Relaxed surfaces of C12Hf16S8Ag (R3m)

Miller indices refer to the conventional cell with roughly a = 6.7 Å, c = 45.5 Å. A slab's termination, or an adsorbate's site, needn't be the most stable one. Unless it was free, the lattice is the bulk crystal's, which may come from another functional.

A (0001) slab (2 Ag, 24 C, 32 Hf and 16 S atoms), relaxed in r2SCAN with the first 40 atoms held:
74
Lattice="6.7173 0 0 0 11.6348 0 0 0 30.1891" pbc="T T F"
C 0 1.937 12.754
C 3.359 1.941 12.755
C 1.682 4.848 12.755
C 5.035 4.848 12.755
C 0 7.758 12.755
C 3.359 7.755 12.754
C 1.677 10.665 12.755
C 5.041 10.665 12.755
Hf 0 0.001 14.113
Hf 1.677 2.909 14.117
Hf 5.04 2.909 14.117
Hf 0 5.815 14.122
Hf 3.359 5.818 14.113
Hf 1.682 8.727 14.117
Hf 5.036 8.727 14.117
Hf 3.359 11.633 14.122
C 1.681 0.97 15.432
C 5.036 0.97 15.432
C 0 3.879 15.43
C 3.359 3.877 15.433
C 1.678 6.787 15.432
C 5.04 6.787 15.432
C 0 9.694 15.433
C 3.359 9.696 15.43
Hf 3.359 1.941 16.742
Hf 1.682 4.848 16.746
Hf 5.035 4.848 16.746
Hf 0 7.758 16.742
Hf 1.677 10.665 16.746
Hf 5.041 10.665 16.746
Hf 0 1.938 16.75
Hf 3.359 7.755 16.75
C 0 0.002 18.111
C 1.675 2.909 18.109
C 5.042 2.909 18.109
C 0 5.815 18.109
C 3.359 5.819 18.111
C 1.683 8.727 18.109
C 5.034 8.727 18.109
C 3.359 11.632 18.109
Ag 0 9.698 8.287
S 0 0.047 9.863
S 1.681 2.91 9.878
S 5.036 2.91 9.878
S 0 5.821 9.879
S 3.359 5.815 9.882
S 1.717 8.706 9.867
S 5.001 8.706 9.867
S 3.359 11.632 9.88
Hf 1.693 0.984 11.475
Hf 5.024 0.984 11.475
Hf 0 3.876 11.459
Hf 3.359 3.878 11.462
Hf 1.679 6.765 11.476
Hf 5.039 6.765 11.476
Hf 0 9.694 11.506
Hf 3.359 9.714 11.489
Hf 1.693 0.955 19.39
Hf 5.024 0.955 19.39
Hf 0 3.88 19.358
Hf 3.359 3.861 19.374
Hf 1.679 6.809 19.388
Hf 5.038 6.809 19.388
Hf 0 9.699 19.405
Hf 3.359 9.696 19.402
S 0 1.892 21.001
S 3.359 1.942 20.984
S 1.717 4.869 20.997
S 5 4.869 20.997
S 0 7.753 20.985
S 3.359 7.759 20.983
S 1.681 10.664 20.986
S 5.036 10.664 20.986
Ag 0 3.876 22.577

A (0001) slab (1 Ag, 12 C, 16 Hf and 8 S atoms), relaxed in r2SCAN with the first 16 atoms held:
37
Lattice="6.7173 0 0 -3.3587 5.8174 0 0 0 27.8119" pbc="T T F"
Hf 0 0 11.732
Hf -1.676 2.911 11.74
Hf 1.676 2.911 11.74
Hf 0 5.813 11.74
C 1.681 0.97 13.056
C 5.036 0.97 13.056
C 0 3.878 13.053
C 3.359 3.876 13.056
Hf 0 1.937 14.369
Hf 3.359 1.939 14.361
Hf -1.681 4.849 14.369
Hf 1.681 4.849 14.369
C 0 0 15.736
C -1.676 2.911 15.733
C 1.676 2.911 15.733
C 0 5.813 15.733
S 0 0 7.509
S 3.359 0 7.509
S -1.679 2.909 7.509
S 1.679 2.909 7.509
Hf 1.68 0.97 9.086
Hf 5.037 0.97 9.086
Hf 0 3.878 9.084
Hf 3.359 3.877 9.086
C 0 1.939 10.392
C 3.359 1.939 10.39
C -1.68 4.848 10.392
C 1.68 4.848 10.392
Hf 1.693 0.978 16.991
Hf 5.024 0.978 16.991
Hf 0 3.878 16.975
Hf 3.359 3.862 16.991
S 0 1.895 18.618
S 3.359 1.939 18.606
S -1.718 4.87 18.618
S 1.718 4.87 18.618
Ag 0 3.878 20.179

A (0001) slab (2 Ag, 24 C, 32 Hf and 16 S atoms), relaxed in r2SCAN with the first 33 atoms held:
74
Lattice="6.7173 0 0 0 11.6348 0 0 0 30.1891" pbc="T T F"
Ag 0 9.725 7.014
S 0 0.048 8.61
S 1.682 2.908 8.634
S 5.035 2.908 8.634
S 0 5.826 8.631
S 1.714 8.704 8.592
S 5.003 8.704 8.592
S 3.359 11.632 8.625
S 3.359 5.817 8.653
Hf 1.695 0.978 10.229
Hf 5.023 0.978 10.229
Hf 0 3.878 10.208
Hf 3.359 3.861 10.229
Hf 1.664 6.796 10.229
Hf 5.053 6.796 10.229
Hf 0 9.678 10.229
Hf 3.359 9.696 10.208
C 0 1.936 11.506
C 3.359 1.939 11.507
C 1.682 4.85 11.506
C 5.035 4.85 11.506
C 0 7.757 11.507
C 3.359 7.753 11.506
C 1.676 10.667 11.506
C 5.041 10.667 11.506
Hf 0 0 12.86
Hf 1.676 2.911 12.868
Hf 5.041 2.911 12.868
Hf 0 5.813 12.868
Hf 3.359 5.817 12.86
Hf 1.683 8.728 12.868
Hf 5.035 8.728 12.868
Hf 3.359 11.631 12.868
C 1.681 0.97 14.182
C 5.036 0.97 14.182
C 0 3.877 14.179
C 3.359 3.876 14.182
C 1.679 6.788 14.18
C 5.039 6.788 14.18
C 0 9.695 14.182
C 3.359 9.697 14.18
Hf 0 1.934 15.496
Hf 3.359 1.935 15.487
Hf 1.681 4.851 15.494
Hf 5.036 4.851 15.494
Hf 0 7.762 15.495
Hf 3.359 7.759 15.496
Hf 1.677 10.665 15.497
Hf 5.04 10.665 15.497
C 0 0.003 16.858
C 3.359 0.002 16.856
C 1.673 2.912 16.863
C 5.044 2.912 16.863
C 0 5.808 16.86
C 3.359 5.813 16.86
C 1.679 8.725 16.852
C 5.039 8.725 16.852
Hf 1.693 0.958 18.138
Hf 5.025 0.958 18.138
Hf 0 3.879 18.108
Hf 3.359 3.86 18.122
Hf 1.679 6.808 18.136
Hf 5.038 6.808 18.136
Hf 3.359 9.696 18.149
Hf 0 9.699 18.152
S 3.359 1.941 19.734
S 1.718 4.87 19.748
S 4.999 4.87 19.748
S 0 7.753 19.731
S 3.359 7.76 19.727
S 1.681 10.663 19.732
S 5.036 10.663 19.732
S 0 1.891 19.754
Ag 0 3.877 21.326

A (0001) slab with F added as an adsorbate (2 Ag, 24 C, 1 F, 32 Hf and 16 S atoms), relaxed in r2SCAN with the first 33 atoms held:
75
Lattice="6.7173 0 0 0 11.6348 0 0 0 30.1891" pbc="T T F"
Ag 0 9.725 7.014
S 0 0.048 8.61
S 1.682 2.908 8.634
S 5.035 2.908 8.634
S 0 5.826 8.631
S 1.714 8.704 8.592
S 5.003 8.704 8.592
S 3.359 11.632 8.625
S 3.359 5.817 8.653
Hf 1.695 0.978 10.229
Hf 5.023 0.978 10.229
Hf 0 3.878 10.208
Hf 3.359 3.861 10.229
Hf 1.664 6.796 10.229
Hf 5.053 6.796 10.229
Hf 0 9.678 10.229
Hf 3.359 9.696 10.208
C 0 1.936 11.506
C 3.359 1.939 11.507
C 1.682 4.85 11.506
C 5.035 4.85 11.506
C 0 7.757 11.507
C 3.359 7.753 11.506
C 1.676 10.667 11.506
C 5.041 10.667 11.506
Hf 0 0 12.86
Hf 1.676 2.911 12.868
Hf 5.041 2.911 12.868
Hf 0 5.813 12.868
Hf 3.359 5.817 12.86
Hf 1.683 8.728 12.868
Hf 5.035 8.728 12.868
Hf 3.359 11.631 12.868
C 1.681 0.97 14.178
C 5.035 0.969 14.179
C 0 3.877 14.176
C 3.357 3.877 14.178
C 1.678 6.788 14.178
C 5.039 6.791 14.175
C 0 9.696 14.179
C 3.359 9.696 14.176
Hf 0 1.934 15.5
Hf 3.359 1.934 15.492
Hf 1.682 4.85 15.496
Hf 5.036 4.849 15.502
Hf 0.001 7.758 15.497
Hf 3.36 7.757 15.5
Hf 1.677 10.664 15.502
Hf 5.041 10.664 15.501
C 0 0.001 16.847
C 3.356 0.002 16.849
C 5.039 2.915 16.849
C 6.716 5.816 16.849
C 1.68 8.727 16.846
C 5.038 8.724 16.849
C 1.674 2.913 16.856
C 3.364 5.813 16.85
Hf 5.026 0.962 18.149
Hf 0.004 3.875 18.125
Hf 3.354 3.857 18.136
Hf 1.681 6.798 18.144
Hf 5.042 6.806 18.14
Hf 1.687 0.961 18.151
Hf 0.001 9.698 18.159
Hf 3.358 9.695 18.155
S 3.359 1.941 19.73
S 6.71 1.922 19.732
S 1.695 4.864 19.727
S 0.001 7.755 19.726
S 3.361 7.758 19.725
S 1.679 10.668 19.731
S 5.037 10.667 19.727
S 5.005 4.865 19.758
Ag 6.521 4.012 21.423
F 0.813 3.505 23.03

A (0001) slab with F added as an adsorbate (2 Ag, 24 C, 1 F, 32 Hf and 16 S atoms), relaxed in r2SCAN with the first 41 atoms held:
75
Lattice="6.7173 0 0 0 11.6348 0 0 0 30.1891" pbc="T T F"
Ag 0 3.877 6.361
S 0 1.893 7.938
S 1.717 4.87 7.942
S 5 4.87 7.942
S 3.359 1.942 7.956
S 0 7.753 7.954
S 3.359 7.759 7.957
S 1.681 10.665 7.953
S 5.037 10.665 7.953
Hf 0 9.698 9.535
Hf 3.359 9.696 9.537
Hf 1.693 0.955 9.55
Hf 5.024 0.955 9.55
Hf 0 3.88 9.581
Hf 3.359 3.861 9.566
Hf 1.679 6.811 9.552
Hf 5.038 6.811 9.552
C 0 0 10.826
C 1.676 2.911 10.829
C 5.042 2.911 10.829
C 0 5.813 10.829
C 3.359 5.817 10.826
C 1.683 8.728 10.829
C 5.034 8.728 10.829
C 3.359 11.631 10.829
Hf 0 1.937 12.192
Hf 3.359 1.939 12.201
Hf 1.681 4.849 12.192
Hf 5.036 4.849 12.192
Hf 0 7.757 12.201
Hf 3.359 7.755 12.192
Hf 1.678 10.666 12.192
Hf 5.04 10.666 12.192
C 1.681 0.97 13.506
C 5.036 0.97 13.506
C 0 3.878 13.509
C 3.359 3.876 13.506
C 1.678 6.788 13.506
C 5.04 6.788 13.506
C 0 9.694 13.506
C 3.359 9.696 13.509
Hf 0 0.004 14.83
Hf 3.359 0.003 14.823
Hf 1.677 2.911 14.832
Hf 5.041 2.911 14.831
Hf 0.002 5.816 14.827
Hf 3.36 5.817 14.828
Hf 1.682 8.725 14.826
Hf 5.037 8.726 14.832
C 0 1.937 16.176
C 3.357 1.937 16.178
C 1.68 4.847 16.174
C 5.038 4.85 16.177
C 3.364 7.76 16.18
C 6.717 7.758 16.178
C 1.674 10.661 16.183
C 5.039 10.66 16.179
Hf 1.687 0.978 17.48
Hf 5.028 0.977 17.479
Hf 0.001 3.876 17.488
Hf 3.359 3.879 17.485
Hf 1.681 6.776 17.474
Hf 5.042 6.768 17.468
Hf 0.004 9.698 17.458
Hf 3.355 9.717 17.465
S 6.711 0.016 19.062
S 1.68 2.906 19.059
S 5.037 2.907 19.056
S 0.001 5.82 19.056
S 3.362 5.816 19.054
S 1.696 8.71 19.057
S 5.007 8.708 19.087
S 3.359 11.633 19.059
Ag 6.532 9.547 20.75
F 0.763 10.008 22.406
